Relaxed surfaces of Ba3GaN3 (P21/c)

Miller indices refer to the conventional cell with roughly a = 7.8 Å, b = 6.6 Å, c = 10.7 Å, beta = 95.2°. A slab's termination, or an adsorbate's site, needn't be the most stable one. Unless it was free, the lattice is the bulk crystal's, which may come from another functional.

A (100) slab (12 Ba, 4 Ga and 12 N atoms), relaxed in r2SCAN+rVV10:
28
Lattice="6.6571 0 0 0 10.5966 0 0 0 21.5307" pbc="T T F"
Ba 1.342 2.603 7.688
Ba 1.987 7.902 7.688
Ba 4.561 4.481 7.996
Ba 5.425 9.779 7.996
N 3.547 2.151 8.673
N 6.438 7.449 8.673
N 0.871 0.432 8.941
N 2.458 5.73 8.941
Ga 2.719 0.63 9.629
Ga 0.61 5.928 9.629
N 6.287 4.242 9.849
N 3.699 9.54 9.849
Ba 5.67 1.699 10.533
Ba 4.316 6.998 10.533
Ba 2.342 3.599 10.997
Ba 0.987 8.897 10.997
N 2.958 1.057 11.682
N 0.37 6.355 11.682
Ga 6.047 4.669 11.902
Ga 3.938 9.967 11.902
N 4.199 4.867 12.59
N 5.786 10.165 12.59
N 0.219 3.148 12.857
N 3.11 8.446 12.857
Ba 1.232 0.817 13.535
Ba 2.096 6.115 13.535
Ba 4.67 2.695 13.843
Ba 5.315 7.993 13.843

A (100) slab with O added as an adsorbate (12 Ba, 4 Ga, 12 N and 1 O atoms), relaxed in r2SCAN+rVV10 with the first 14 atoms held:
29
Lattice="6.6571 0 0 0 10.5966 0 0 0 21.5307" pbc="T T F"
Ba 1.342 2.603 6.438
Ba 1.987 7.902 6.438
Ba 4.561 4.481 6.746
Ba 5.425 9.779 6.746
N 3.547 2.151 7.423
N 6.438 7.449 7.423
N 0.871 0.432 7.691
N 2.458 5.73 7.691
Ga 2.719 0.63 8.379
Ga 0.61 5.928 8.379
N 6.287 4.242 8.599
N 3.699 9.54 8.599
Ba 5.67 1.699 9.283
Ba 4.316 6.998 9.283
Ba 2.377 3.586 9.754
Ba 0.973 8.902 9.772
N 2.945 1.053 10.423
N 0.35 6.366 10.42
Ga 6.134 4.65 10.594
Ga 3.948 9.969 10.665
N 4.198 4.857 11.298
N 5.786 10.204 11.344
N 0.251 3.169 11.589
N 3.103 8.444 11.619
Ba 1.232 0.817 12.28
Ba 2.024 6.13 12.362
Ba 4.722 2.749 12.681
O 4.488 5.317 12.713
Ba 5.263 7.985 12.693

A (100) slab with O added as an adsorbate (12 Ba, 4 Ga, 12 N and 1 O atoms), relaxed in r2SCAN+rVV10 with the first 14 atoms held:
29
Lattice="6.6571 0 0 0 10.5966 0 0 0 21.5307" pbc="T T F"
Ba 1.342 2.603 6.438
Ba 1.987 7.902 6.438
Ba 4.561 4.481 6.746
Ba 5.425 9.779 6.746
N 3.547 2.151 7.423
N 6.438 7.449 7.423
N 0.871 0.432 7.691
N 2.458 5.73 7.691
Ga 2.719 0.63 8.379
Ga 0.61 5.928 8.379
N 6.287 4.242 8.599
N 3.699 9.54 8.599
Ba 5.67 1.699 9.283
Ba 4.316 6.998 9.283
Ba 2.417 3.598 9.754
Ba 0.993 8.892 9.762
N 3 1.068 10.426
N 0.391 6.347 10.433
Ga 6.02 4.707 10.573
Ga 3.949 9.965 10.662
N 5.796 10.128 11.343
N 0.236 3.088 11.392
N 4.247 4.884 11.385
N 3.092 8.451 11.621
Ba 1.266 0.78 12.289
Ba 2.081 6.062 12.32
Ba 5.295 7.969 12.601
Ba 4.764 2.748 12.7
O 0.627 3.297 12.832

A (100) slab with O added as an adsorbate (12 Ba, 4 Ga, 12 N and 1 O atoms), relaxed in r2SCAN+rVV10 with the first 14 atoms held:
29
Lattice="6.6571 0 0 0 10.5966 0 0 0 21.5307" pbc="T T F"
Ba 1.342 2.603 6.438
Ba 1.987 7.902 6.438
Ba 4.561 4.481 6.746
Ba 5.425 9.779 6.746
N 3.547 2.151 7.423
N 6.438 7.449 7.423
N 0.871 0.432 7.691
N 2.458 5.73 7.691
Ga 2.719 0.63 8.379
Ga 0.61 5.928 8.379
N 6.287 4.242 8.599
N 3.699 9.54 8.599
Ba 5.67 1.699 9.283
Ba 4.316 6.998 9.283
Ba 2.283 3.596 9.747
Ba 0.995 8.877 9.752
N 2.995 1.074 10.433
N 0.423 6.329 10.439
Ga 6.045 4.701 10.626
Ga 3.941 9.964 10.647
N 4.253 4.888 11.315
N 5.788 10.115 11.31
N 0.221 3.085 11.566
N 3.094 8.469 11.619
Ba 1.205 0.755 12.302
O 1.492 3.357 12.338
Ba 2.115 6.085 12.331
Ba 4.272 2.691 12.508
Ba 5.293 7.99 12.596

A (100) slab with O added as an adsorbate (12 Ba, 4 Ga, 12 N and 1 O atoms, net moment 2 μB), relaxed in r2SCAN+rVV10 with the first 14 atoms held:
29
Lattice="6.6571 0 0 0 10.5966 0 0 0 21.5307" pbc="T T F"
Ba 1.342 2.603 6.438
Ba 1.987 7.902 6.438
Ba 4.561 4.481 6.746
Ba 5.425 9.779 6.746
N 3.547 2.151 7.423
N 6.438 7.449 7.423
N 0.871 0.432 7.691
N 2.458 5.73 7.691
Ga 2.719 0.63 8.379
Ga 0.61 5.928 8.379
N 6.287 4.242 8.599
N 3.699 9.54 8.599
Ba 5.67 1.699 9.283
Ba 4.316 6.998 9.283
Ba 1.013 8.863 9.779
Ba 2.52 3.624 9.863
N 2.893 0.868 10.323
N 0.432 6.364 10.379
Ga 6.123 4.652 10.595
Ga 4.041 9.952 10.748
N 5.855 10.079 11.252
N 4.343 5.019 11.372
N 0.426 3.229 11.582
N 3.068 8.501 11.621
Ba 1.134 0.86 12.275
Ba 1.938 5.919 12.463
Ba 5.349 7.526 12.588
Ba 5.368 3.78 13.412
O 6.493 5.826 13.843

A (100) slab with S added as an adsorbate (12 Ba, 4 Ga, 12 N and 1 S atoms), relaxed in r2SCAN+rVV10 with the first 14 atoms held:
29
Lattice="6.6571 0 0 0 10.5966 0 0 0 21.5307" pbc="T T F"
Ba 1.342 2.603 6.438
Ba 1.987 7.902 6.438
Ba 4.561 4.481 6.746
Ba 5.425 9.779 6.746
N 3.547 2.151 7.423
N 6.438 7.449 7.423
N 0.871 0.432 7.691
N 2.458 5.73 7.691
Ga 2.719 0.63 8.379
Ga 0.61 5.928 8.379
N 6.287 4.242 8.599
N 3.699 9.54 8.599
Ba 5.67 1.699 9.283
Ba 4.316 6.998 9.283
Ba 0.986 8.862 9.685
Ba 2.35 3.604 9.784
N 3.039 1.098 10.432
N 0.396 6.337 10.43
Ga 6.007 4.708 10.602
Ga 3.961 9.97 10.639
N 4.224 4.93 11.348
N 5.821 10.036 11.264
N 0.176 3.07 11.488
N 3.051 8.552 11.657
Ba 1.289 0.512 12.26
Ba 2.126 6.208 12.325
Ba 5.297 7.927 12.564
Ba 4.488 2.726 12.656
S 0.791 3.38 13.134
